Relaxed structures from a DFT study of Sn(NMe2)4 adsorbed on hydroxylated monoclinic ZrO2(-111), with 4.5 bridging OH per nm²

They can include metastable forms and reference structures, such as a clean host or a free molecule. Learned potentials proposed many of the starting structures, and made any amorphous part.

A slab (C8H36N4O78SnZr36), relaxed in r2SCAN+rVV10 with the first 45 atoms held:
163
Lattice="11.9703 0 0 -4.9808 11.1149 0 0 0 34" pbc="T T F"
H 0.136 2.003 5.001
H 6.455 5.707 5.001
H 0.808 9.414 5
H 7.439 2.711 5.131
H 1.79 6.416 5.131
H -3.862 10.115 5.135
O -0.314 2.757 5.399
O 6.005 6.461 5.4
O 0.357 10.167 5.4
O 7.946 3.331 5.665
O 2.297 7.037 5.664
O -3.355 10.739 5.665
O 10.665 0.424 6.316
O 5.014 4.129 6.315
O -0.636 7.834 6.316
O 4.149 0.677 6.63
O 8.146 0.699 6.563
Zr 9.684 2.355 6.648
O -1.501 4.382 6.631
O 2.496 4.404 6.561
Zr 4.033 6.059 6.648
O -3.155 8.109 6.562
O 4.819 8.087 6.63
Zr -1.617 9.764 6.647
Zr 3.741 2.632 7.046
Zr -1.91 6.337 7.046
Zr 4.411 10.042 7.046
Zr 6.226 0.108 7.101
Zr 0.575 3.813 7.1
Zr 6.894 7.518 7.101
O 1.75 2.014 7.175
O 8.07 5.719 7.178
O 2.42 9.424 7.178
Zr 0.501 0.4 7.405
Zr 6.821 4.106 7.405
Zr 1.17 7.811 7.405
O 5.89 2.14 7.743
O 0.24 5.845 7.743
O 6.559 9.55 7.743
O -0.659 2.231 8.026
O 5.661 5.936 8.027
O 0.011 9.641 8.027
O 8.57 3.07 8.241
O 2.919 6.775 8.241
O -2.731 10.48 8.24
O 3.788 2.999 8.99
O -1.849 6.724 8.996
O 4.466 10.415 8.985
O 6.677 0.195 9.309
O 1.033 3.898 9.336
O 7.361 7.6 9.317
O 0.249 0.311 9.544
O 6.561 4.019 9.544
O 0.912 7.728 9.546
Zr 5.558 2.029 9.839
Zr 6.237 9.433 9.841
Zr -0.11 5.755 9.889
O 4.242 0.463 10.049
O -1.404 4.17 10.028
O 4.92 7.878 10.025
Zr -0.28 2.335 10.159
Zr 6.043 6.045 10.161
Zr 2.971 7.259 10.25
Zr 0.397 9.748 10.167
Zr 8.618 3.552 10.253
Zr -2.681 10.951 10.276
O 9.736 1.728 10.388
O 4.082 5.428 10.399
O -1.554 9.146 10.438
Zr 8.428 0.163 10.573
Zr 2.769 3.865 10.589
Zr -2.841 7.555 10.607
O 1.778 1.849 10.908
O 8.11 5.581 10.88
O 2.462 9.285 10.862
O 7.292 1.986 11.103
O 1.654 5.712 11.125
O -4.002 9.39 11.112
O 4.546 2.898 11.434
O 5.24 10.347 11.428
O -1.093 6.616 11.495
O -0.245 2.771 12.191
O 6.08 6.484 12.174
O 0.473 10.235 12.188
O 8.967 3.62 12.372
O 3.329 7.373 12.389
O -2.374 11.044 12.497
O 8.098 0.044 12.675
O 2.415 3.751 12.685
O -3.178 7.461 12.72
Zr 1.492 1.767 13.041
Zr 7.825 5.465 13
Zr 2.199 9.18 13.005
Zr 7.787 2.079 13.316
O 6.589 3.876 13.303
Zr 2.096 5.794 13.311
O 0.92 7.601 13.325
Zr -3.575 9.42 13.335
Zr 4.596 3.272 13.365
Zr 5.249 10.656 13.376
O 0.294 0.135 13.524
Zr -1.079 7.019 13.554
O 6.397 8.846 13.673
O 9.833 1.513 13.789
Zr -1.363 3.542 13.763
O 0.181 5.194 13.845
O 4.175 5.206 13.768
Zr 4.959 7.247 13.769
Zr -0.602 11.02 13.784
O 5.856 1.493 13.861
O -1.492 9.08 13.916
O -2.341 5.419 14.019
O 3.322 1.767 14.062
O 3.961 9.195 14.143
O 6.752 6.339 14.743
O 0.375 2.636 14.766
O 1.132 9.982 14.751
O 8.662 3.135 15.032
O 3.078 6.844 15.02
H 7.301 7.066 15.075
H 0.864 3.352 15.187
H 1.686 10.634 15.193
H 8.196 3.888 15.413
H 2.69 7.633 15.414
O -3.483 8.925 15.445
H 1.488 0.212 15.793
H 7.669 9.081 15.93
H 0.528 5.85 16.12
N -1.157 7.101 16.051
H 0.889 7.585 16.119
N -1.395 11.026 16.135
H 2.409 1.66 16.176
C 2.298 0.602 16.406
H 8.917 6.198 16.363
H 4.565 1.718 16.549
H -1.681 5.103 16.503
C 0.217 6.823 16.507
C -2.029 6.118 16.722
H 5.59 0.295 16.755
C 4.587 0.681 16.9
Sn -1.721 9.021 16.868
H 1.373 9.621 17.13
H 7.486 7.506 17.418
H 2.01 0.512 17.458
H 0.299 6.809 17.596
H -2.015 6.244 17.813
H 6.68 9.056 17.775
H 4.379 0.672 17.975
C 7.461 8.343 18.116
C 1.156 9.325 18.155
N -3.212 8.946 18.286
H 1.753 8.418 18.352
N -0.254 9.092 18.364
H 1.543 10.108 18.828
H 7.1 7.944 19.075
H -3.978 10.699 19.218
C -3.222 9.909 19.366
H -2.246 10.387 19.469
C -0.449 8.371 19.604
H 0.168 7.455 19.654
H -1.49 8.081 19.733
H -3.455 9.423 20.326
H -0.158 8.988 20.47

A slab (C8H36N4O78SnZr36), relaxed in r2SCAN+rVV10 with the first 45 atoms held:
163
Lattice="11.9703 0 0 -4.9808 11.1149 0 0 0 34" pbc="T T F"
H 0.136 2.003 5.001
H 6.455 5.707 5.001
H 0.808 9.414 5
H 7.439 2.711 5.131
H 1.79 6.416 5.131
H -3.862 10.115 5.135
O -0.314 2.757 5.399
O 6.005 6.461 5.4
O 0.357 10.167 5.4
O 7.946 3.331 5.665
O 2.297 7.037 5.664
O -3.355 10.739 5.665
O 10.665 0.424 6.316
O 5.014 4.129 6.315
O -0.636 7.834 6.316
O 4.149 0.677 6.63
O 8.146 0.699 6.563
Zr 9.684 2.355 6.648
O -1.501 4.382 6.631
O 2.496 4.404 6.561
Zr 4.033 6.059 6.648
O -3.155 8.109 6.562
O 4.819 8.087 6.63
Zr -1.617 9.764 6.647
Zr 3.741 2.632 7.046
Zr -1.91 6.337 7.046
Zr 4.411 10.042 7.046
Zr 6.226 0.108 7.101
Zr 0.575 3.813 7.1
Zr 6.894 7.518 7.101
O 1.75 2.014 7.175
O 8.07 5.719 7.178
O 2.42 9.424 7.178
Zr 0.501 0.4 7.405
Zr 6.821 4.106 7.405
Zr 1.17 7.811 7.405
O 5.89 2.14 7.743
O 0.24 5.845 7.743
O 6.559 9.55 7.743
O -0.659 2.231 8.026
O 5.661 5.936 8.027
O 0.011 9.641 8.027
O 8.57 3.07 8.241
O 2.919 6.775 8.241
O -2.731 10.48 8.24
O 3.801 3.025 8.969
O -1.861 6.706 8.99
O 4.473 10.424 9
O 6.694 0.188 9.317
O 1.018 3.902 9.307
O 7.355 7.604 9.336
O 0.24 0.313 9.549
O 6.567 4.02 9.545
O 0.914 7.731 9.544
Zr 5.566 2.023 9.829
Zr -0.093 5.74 9.839
Zr 6.215 9.457 9.891
O 4.248 0.464 10.002
O 4.913 7.876 10.011
O -1.402 4.165 10.056
Zr -0.283 2.335 10.179
Zr 6.041 6.043 10.168
Zr 0.396 9.752 10.16
Zr -2.676 10.96 10.248
Zr 8.625 3.545 10.272
Zr 2.97 7.271 10.26
O 9.743 1.729 10.428
O 4.093 5.439 10.415
O -1.562 9.131 10.4
Zr 2.768 3.878 10.546
Zr 8.461 0.137 10.61
Zr -2.879 7.571 10.589
O 1.781 1.882 10.845
O 8.108 5.555 10.904
O 2.459 9.293 10.895
O 7.305 1.988 11.088
O 1.642 5.704 11.095
O -3.992 9.409 11.132
O 4.508 2.889 11.384
O -1.111 6.596 11.436
O 5.237 10.31 11.507
O -0.254 2.748 12.234
O 6.098 6.564 12.187
O 0.44 10.218 12.174
O 3.333 7.341 12.385
O -2.313 11.069 12.383
O 8.99 3.611 12.506
O 2.442 3.763 12.649
O 8.154 0.093 12.724
O -3.222 7.45 12.693
Zr 1.552 1.758 12.974
Zr 7.841 5.473 13.027
Zr 2.166 9.199 13.035
O 6.53 3.912 13.166
O 0.257 0.183 13.335
Zr 7.677 2.085 13.27
Zr 4.547 3.271 13.311
Zr 2.136 5.799 13.31
O 0.936 7.58 13.262
Zr -3.535 9.499 13.319
Zr -1.06 6.973 13.369
O 5.757 1.494 13.635
Zr 5.255 10.699 13.568
O 4.173 5.231 13.796
Zr 4.973 7.249 13.763
O -1.468 8.911 13.758
Zr -0.654 10.954 13.784
Zr -1.233 3.619 13.879
O 0.194 5.204 13.863
O 6.518 8.9 13.898
O 3.317 1.78 14.118
O -2.327 5.456 14.105
O 3.988 9.139 14.053
O 9.657 1.603 14.211
O 0.578 2.606 14.665
O 1.102 10.044 14.709
O 6.7 6.244 14.77
O 2.977 6.844 15.035
O -2.53 10.555 15.02
O 7.851 2.917 15.277
H 1.097 3.151 15.26
H 7.213 6.884 15.275
H 2.058 0.235 15.396
H 2.496 7.588 15.417
H 1.647 10.619 15.362
H 7.149 3.465 15.641
H 5.802 1.89 15.826
H 0.137 0.857 15.879
N 5.341 10.875 16.078
H 7.338 10.237 16.175
N 10.402 3.45 16.265
H 8.746 4.804 16.276
H 5.653 8.83 16.35
C 11.727 0.003 16.437
Sn 9.106 1.576 16.432
H 3.96 9.318 16.47
N 7.193 0.483 16.592
H 5.093 0.544 16.703
C 5.945 1.246 16.685
H -1.681 5.504 16.741
C 4.974 9.61 16.723
C 9.663 4.607 16.819
H 0.199 2.471 16.965
H 0.251 4.246 17.008
C -0.389 3.362 17.147
H 11.871 0.174 17.511
H 5.869 1.833 17.61
H 1.553 9.841 17.573
H 5.096 9.642 17.814
C 2.197 10.71 17.765
H 9.446 4.448 17.88
H 3.182 10.351 18.03
H -0.708 3.344 18.194
H 7.54 3.255 18.38
N 9.162 1.918 18.499
H 6.778 0.106 18.65
H 10.649 0.522 18.997
C 8.069 2.634 19.108
C 9.823 1.067 19.453
H 7.321 1.975 19.584
H 9.151 0.321 19.917
H 8.437 3.311 19.898
H 10.247 1.663 20.279

A slab (C8H36N4O78SnZr36), relaxed in r2SCAN+rVV10 with the first 45 atoms held:
163
Lattice="11.9703 0 0 -4.9808 11.1149 0 0 0 34" pbc="T T F"
H 0.136 2.003 5.001
H 6.455 5.707 5.001
H 0.808 9.414 5
H 7.439 2.711 5.131
H 1.79 6.416 5.131
H -3.862 10.115 5.135
O -0.314 2.757 5.399
O 6.005 6.461 5.4
O 0.357 10.167 5.4
O 7.946 3.331 5.665
O 2.297 7.037 5.664
O -3.355 10.739 5.665
O 10.665 0.424 6.316
O 5.014 4.129 6.315
O -0.636 7.834 6.316
O 4.149 0.677 6.63
O 8.146 0.699 6.563
Zr 9.684 2.355 6.648
O -1.501 4.382 6.631
O 2.496 4.404 6.561
Zr 4.033 6.059 6.648
O -3.155 8.109 6.562
O 4.819 8.087 6.63
Zr -1.617 9.764 6.647
Zr 3.741 2.632 7.046
Zr -1.91 6.337 7.046
Zr 4.411 10.042 7.046
Zr 6.226 0.108 7.101
Zr 0.575 3.813 7.1
Zr 6.894 7.518 7.101
O 1.75 2.014 7.175
O 8.07 5.719 7.178
O 2.42 9.424 7.178
Zr 0.501 0.4 7.405
Zr 6.821 4.106 7.405
Zr 1.17 7.811 7.405
O 5.89 2.14 7.743
O 0.24 5.845 7.743
O 6.559 9.55 7.743
O -0.659 2.231 8.026
O 5.661 5.936 8.027
O 0.011 9.641 8.027
O 8.57 3.07 8.241
O 2.919 6.775 8.241
O -2.731 10.48 8.24
O 3.813 3.021 8.982
O -1.859 6.731 8.974
O 4.459 10.407 9.012
O 6.702 0.18 9.344
O 1.028 3.886 9.292
O 7.34 7.628 9.318
O 0.241 0.309 9.546
O 6.561 4.013 9.547
O 0.923 7.739 9.542
Zr -0.096 5.736 9.833
Zr 5.574 2.023 9.853
Zr 6.204 9.457 9.885
O 4.252 0.47 10.01
O -1.403 4.176 10.028
O 4.904 7.867 10.043
Zr -0.281 2.329 10.151
Zr 6.052 6.048 10.153
Zr 0.398 9.751 10.167
Zr 8.619 3.554 10.25
Zr 2.966 7.24 10.286
Zr -2.679 10.973 10.252
O 9.733 1.719 10.402
O -1.568 9.164 10.395
O 4.111 5.428 10.458
Zr 2.773 3.862 10.55
Zr -2.882 7.595 10.563
Zr 8.462 0.132 10.65
O 8.113 5.595 10.841
O 1.788 1.883 10.861
O 2.463 9.25 10.944
O 7.313 1.978 11.127
O 1.635 5.684 11.054
O -4.004 9.416 11.15
O 4.534 2.871 11.442
O -1.093 6.696 11.392
O 5.24 10.291 11.522
O -0.243 2.737 12.16
O 6.155 6.612 12.173
O 0.448 10.212 12.192
O 8.993 3.685 12.372
O -2.322 11.096 12.389
O 3.241 7.273 12.502
O 2.464 3.757 12.646
O -3.199 7.476 12.677
O 8.081 0.042 12.776
Zr 1.504 1.791 12.999
Zr 7.871 5.495 13.008
O 6.551 3.899 13.136
Zr 2.181 9.152 13.062
O 0.275 0.157 13.331
Zr 7.732 2.113 13.303
Zr -1.084 6.979 13.338
Zr -3.486 9.507 13.336
Zr 4.577 3.314 13.374
O 0.009 5.146 13.422
Zr 2.014 5.691 13.357
O 0.939 7.559 13.555
Zr 5.266 10.742 13.563
Zr -1.36 3.581 13.717
O -1.47 8.981 13.742
O 9.818 1.576 13.779
Zr 5.038 7.169 13.775
Zr -0.673 11.003 13.764
O 5.824 1.548 13.883
O 4.127 5.305 13.933
O 4.051 9.072 14.024
O 3.323 1.807 14.083
O -2.336 5.508 14.141
O 6.663 8.901 14.317
O 0.457 2.744 14.688
O 6.796 6.169 14.662
O 1.063 10.075 14.772
O 8.574 3.197 15.003
H 1.033 3.451 15.049
O -2.525 10.651 15.035
H 1.517 10.849 15.127
H 2.099 0.364 15.373
H 8.116 3.955 15.384
O 1.865 5.173 15.357
H 7.261 6.632 15.441
H -2.716 8.573 15.672
H 1.019 5.374 15.767
H 3.315 10.668 15.917
N 5.424 10.782 15.958
H 2.52 7.148 16.119
N 4.62 7.334 16.138
H 3.089 8.822 16.137
H 0.43 0.262 16.339
H 8.966 1.163 16.26
H 11.235 1.583 16.28
H -2.227 6.969 16.254
C 9.083 0.09 16.447
H 3.94 5.404 16.549
C 3.275 7.827 16.52
C -2.812 7.871 16.49
Sn 6.126 8.797 16.516
C 11.383 0.555 16.61
H 5.705 5.557 16.571
C 4.775 6.044 16.847
N 7.781 7.493 16.752
H -2.336 8.354 17.357
H 3.974 11.03 17.519
H 3.16 7.827 17.609
H 11.29 0.509 17.701
H 8.188 5.662 17.691
H 4.733 6.186 17.933
C 7.771 6.647 17.947
H 6.773 6.512 18.346
N 6.04 9.107 18.576
H -3.838 9.325 18.627
H 8.393 7.067 18.746
H 3.956 9.209 18.864
C 7.255 9.51 19.248
C 4.886 9.478 19.361
H -4.712 10.583 19.507
H 4.846 10.558 19.59
H 7.39 8.955 20.19
H 4.902 8.955 20.331

A slab (C8H36N4O78SnZr36), relaxed in r2SCAN+rVV10 with the first 45 atoms held:
163
Lattice="11.9703 0 0 -4.9808 11.1149 0 0 0 34" pbc="T T F"
H 0.136 2.003 5.001
H 6.455 5.707 5.001
H 0.808 9.414 5
H 7.439 2.711 5.131
H 1.79 6.416 5.131
H -3.862 10.115 5.135
O -0.314 2.757 5.399
O 6.005 6.461 5.4
O 0.357 10.167 5.4
O 7.946 3.331 5.665
O 2.297 7.037 5.664
O -3.355 10.739 5.665
O 10.665 0.424 6.316
O 5.014 4.129 6.315
O -0.636 7.834 6.316
O 4.149 0.677 6.63
O 8.146 0.699 6.563
Zr 9.684 2.355 6.648
O -1.501 4.382 6.631
O 2.496 4.404 6.561
Zr 4.033 6.059 6.648
O -3.155 8.109 6.562
O 4.819 8.087 6.63
Zr -1.617 9.764 6.647
Zr 3.741 2.632 7.046
Zr -1.91 6.337 7.046
Zr 4.411 10.042 7.046
Zr 6.226 0.108 7.101
Zr 0.575 3.813 7.1
Zr 6.894 7.518 7.101
O 1.75 2.014 7.175
O 8.07 5.719 7.178
O 2.42 9.424 7.178
Zr 0.501 0.4 7.405
Zr 6.821 4.106 7.405
Zr 1.17 7.811 7.405
O 5.89 2.14 7.743
O 0.24 5.845 7.743
O 6.559 9.55 7.743
O -0.659 2.231 8.026
O 5.661 5.936 8.027
O 0.011 9.641 8.027
O 8.57 3.07 8.241
O 2.919 6.775 8.241
O -2.731 10.48 8.24
O 3.802 3.032 8.971
O -1.858 6.705 8.989
O 4.471 10.425 8.994
O 6.689 0.19 9.309
O 1.02 3.905 9.312
O 7.356 7.598 9.328
O 0.237 0.313 9.546
O 6.568 4.02 9.549
O 0.916 7.731 9.544
Zr 5.563 2.027 9.835
Zr -0.092 5.739 9.841
Zr 6.225 9.449 9.866
O 4.245 0.464 9.992
O 4.917 7.878 10.01
O -1.404 4.165 10.062
Zr -0.281 2.338 10.18
Zr 6.041 6.04 10.171
Zr 0.39 9.752 10.16
Zr -2.679 10.964 10.248
Zr 8.621 3.534 10.285
Zr 2.972 7.273 10.26
O 9.744 1.722 10.424
O 4.095 5.44 10.42
O -1.561 9.133 10.403
Zr 8.434 0.153 10.588
Zr 2.77 3.877 10.554
Zr -2.876 7.571 10.587
O 1.785 1.883 10.841
O 8.118 5.551 10.906
O 2.457 9.299 10.891
O 7.293 1.981 11.098
O 1.649 5.709 11.102
O -3.996 9.405 11.112
O 4.503 2.874 11.398
O -1.097 6.613 11.431
O 5.223 10.311 11.48
O -0.243 2.762 12.229
O 6.104 6.563 12.186
O 0.445 10.246 12.169
O 3.349 7.362 12.389
O -2.304 11.062 12.378
O 8.993 3.57 12.512
O 8.166 0.106 12.706
O 2.443 3.763 12.659
O -3.212 7.461 12.688
Zr 1.557 1.756 12.976
Zr 7.842 5.462 13.018
Zr 2.175 9.21 13.032
O 6.533 3.901 13.137
O 0.25 0.175 13.235
Zr 7.686 2.069 13.343
Zr 4.555 3.27 13.327
Zr 2.142 5.804 13.316
O 0.948 7.592 13.26
Zr -3.541 9.497 13.315
Zr -1.049 6.982 13.365
Zr 5.263 10.714 13.452
O 5.764 1.508 13.727
O 4.18 5.233 13.793
Zr 4.976 7.264 13.765
O -1.461 8.923 13.788
Zr -0.663 10.956 13.787
Zr -1.231 3.61 13.877
O 0.208 5.207 13.866
O 6.501 8.911 13.864
O -2.314 5.457 14.041
O 3.314 1.77 14.114
O 4 9.181 14.081
O 9.691 1.565 14.289
O 0.542 2.529 14.671
O 1.112 10.07 14.678
O 6.71 6.242 14.766
O 3.013 6.869 15.028
O -2.637 10.556 15.014
O 7.895 3.1 15.248
H 1.715 10.717 15.197
H 1.067 3.02 15.306
H 7.219 6.872 15.288
H 1.917 0.212 15.406
H 2.561 7.621 15.429
H 7.228 3.733 15.533
H 6.769 11.042 15.729
H 5.132 10.284 15.828
H 8.899 5.165 16.238
N -1.517 3.711 16.256
N 7.478 0.469 16.384
H 6.029 2.018 16.399
C 5.968 10.698 16.409
H -1.455 5.807 16.527
Sn 9.094 1.958 16.634
H 5.393 0.4 16.716
C -2.128 4.964 16.736
H 0.421 4.361 16.815
H 3.53 9.765 16.757
C 6.244 1.074 16.899
H 0.151 2.599 16.944
H 6.374 9.827 16.945
C -0.304 3.574 17.074
H 1.815 9.749 17.16
C 2.724 10.363 17.178
N 10.479 0.585 17.317
H 7.357 4.372 17.613
H 9.684 4.919 17.817
H 6.276 1.252 17.98
H 0.457 0.929 18.127
H -0.54 3.695 18.138
H 2.962 10.573 18.227
C 11.38 0.76 18.433
N 8.415 2.737 18.433
C 7.421 3.779 18.526
H 6.411 3.383 18.732
H 11.082 1.604 19.054
H 6.399 10.975 19.068
H 7.655 4.48 19.344
H 9.032 1.041 19.517
C 8.377 1.906 19.616
H 7.362 1.527 19.836
H 8.698 2.471 20.505
